Relaxed surfaces of Pd2Bi3 (P63/mmc)

Miller indices refer to the conventional cell with roughly a = 4.5 Å, c = 13.4 Å. A slab's termination, or an adsorbate's site, needn't be the most stable one. Unless it was free, the lattice is the bulk crystal's, which may come from another functional.

A (0001) slab with H added as an adsorbate (Bi18HPd12), relaxed in r2SCAN with the first 15 atoms held:
31
Lattice="0 7.9993 0 -6.9276 3.9996 0 0 0 25.8452" pbc="T T F"
Bi -4.618 2.666 5.99
Bi 0 2.666 5.99
Bi -2.309 6.666 5.99
Pd -2.309 1.333 7.013
Pd -4.618 5.333 7.013
Pd 0 5.333 7.013
Bi 0 0 8.138
Bi -2.309 4 8.138
Bi -4.618 7.999 8.138
Pd -2.309 1.333 9.852
Pd -4.618 5.333 9.852
Pd 0 5.333 9.852
Bi -4.618 2.666 10.658
Bi 0 2.666 10.658
Bi -2.309 6.666 10.658
Bi -4.617 5.321 12.681
Bi 0 5.306 12.691
Bi -2.31 9.321 12.681
Pd -2.308 6.653 13.511
Pd -4.619 10.653 13.511
Pd 0 2.632 13.6
Bi 0 0.079 15.181
Bi -2.299 4.013 15.17
Bi -4.628 8.012 15.17
Pd -4.61 2.679 16.314
Pd -2.318 6.678 16.314
Pd 0 2.693 16.457
Bi -4.565 5.307 17.366
Bi 0 5.433 17.397
Bi -2.363 9.307 17.366
H 0 3.165 18.005

A (0001) slab with H added as an adsorbate (Bi18HPd12), relaxed in r2SCAN with the first 15 atoms held:
31
Lattice="0 7.9993 0 -6.9276 3.9996 0 0 0 25.8452" pbc="T T F"
Bi -4.618 2.666 5.99
Bi 0 2.666 5.99
Bi -2.309 6.666 5.99
Pd -2.309 1.333 7.013
Pd -4.618 5.333 7.013
Pd 0 5.333 7.013
Bi 0 0 8.138
Bi -2.309 4 8.138
Bi -4.618 7.999 8.138
Pd -2.309 1.333 9.852
Pd -4.618 5.333 9.852
Pd 0 5.333 9.852
Bi -4.618 2.666 10.658
Bi 0 2.666 10.658
Bi -2.309 6.666 10.658
Bi -2.309 1.333 12.689
Bi -4.618 5.333 12.7
Bi 0 5.333 12.689
Pd -0.021 2.679 13.521
Pd -2.288 6.678 13.521
Pd -4.618 10.641 13.521
Bi -2.248 3.964 15.184
Bi -0.062 7.964 15.184
Bi -4.618 8.07 15.184
Pd -0.019 2.677 16.345
Pd -2.291 6.677 16.345
Pd -4.618 10.644 16.345
Bi -4.618 5.333 17.341
Bi -2.309 1.333 17.385
Bi 0 5.333 17.385
H -4.618 5.333 19.166

A (0001) slab with CO added as an adsorbate (Bi18COPd12), relaxed in r2SCAN with the first 15 atoms held:
32
Lattice="0 7.9993 0 -6.9276 3.9996 0 0 0 25.8452" pbc="T T F"
Bi -4.618 2.666 5.99
Bi 0 2.666 5.99
Bi -2.309 6.666 5.99
Pd -2.309 1.333 7.013
Pd -4.618 5.333 7.013
Pd 0 5.333 7.013
Bi 0 0 8.138
Bi -2.309 4 8.138
Bi -4.618 7.999 8.138
Pd -2.309 1.333 9.852
Pd -4.618 5.333 9.852
Pd 0 5.333 9.852
Bi -4.618 2.666 10.658
Bi 0 2.666 10.658
Bi -2.309 6.666 10.658
Bi -2.308 1.335 12.68
Bi -4.621 5.335 12.68
Bi 0 5.33 12.679
Pd -4.619 2.668 13.487
Pd -2.309 6.668 13.487
Pd -0.001 2.667 13.668
Bi -0.002 0.101 15.171
Bi -2.223 3.949 15.169
Bi -4.707 7.949 15.167
Pd -4.62 2.668 16.258
Pd -2.31 6.666 16.258
Pd -0.002 2.665 16.674
Bi -4.42 5.221 17.338
Bi 0 5.56 17.337
Bi -2.512 9.218 17.339
C -0.004 2.664 18.604
O -0.001 2.667 19.75

A (0001) slab with CO added as an adsorbate (Bi18COPd12), relaxed in r2SCAN with the first 15 atoms held:
32
Lattice="0 7.9993 0 -6.9276 3.9996 0 0 0 25.8452" pbc="T T F"
Bi -4.618 2.666 5.99
Bi 0 2.666 5.99
Bi -2.309 6.666 5.99
Pd -2.309 1.333 7.013
Pd -4.618 5.333 7.013
Pd 0 5.333 7.013
Bi 0 0 8.138
Bi -2.309 4 8.138
Bi -4.618 7.999 8.138
Pd -2.309 1.333 9.852
Pd -4.618 5.333 9.852
Pd 0 5.333 9.852
Bi -4.618 2.666 10.658
Bi 0 2.666 10.658
Bi -2.309 6.666 10.658
Bi -2.309 1.335 12.688
Bi -4.617 5.332 12.688
Bi -0.001 5.332 12.688
Pd -4.618 2.666 13.509
Pd -0.001 2.666 13.509
Pd -2.309 6.666 13.509
Bi -2.309 3.999 15.213
Bi -4.618 7.998 15.196
Bi 0 7.998 15.196
Pd 0 2.666 16.334
Pd -2.309 6.666 16.334
Pd -4.619 10.665 16.334
Bi -2.309 1.336 17.351
Bi -4.616 5.331 17.352
Bi -0.003 5.331 17.352
C -2.312 3.994 19.602
O -2.311 3.988 20.733
